Relaxed crystal structures

Ho2AgO4 (Cmce), relaxed in r2SCAN:
{"group": "Cmce", "cell": {"a": 11.599, "b": 5.689, "c": 5.682}, "sites": [["Ag", "4a", 0, 0, 0], ["Ho", "8d", 0.3401, 0, 0], ["O", "8e", 0.25, 0.2374, 0.25], ["O", "8f", 0, 0.1708, 0.6711]]}
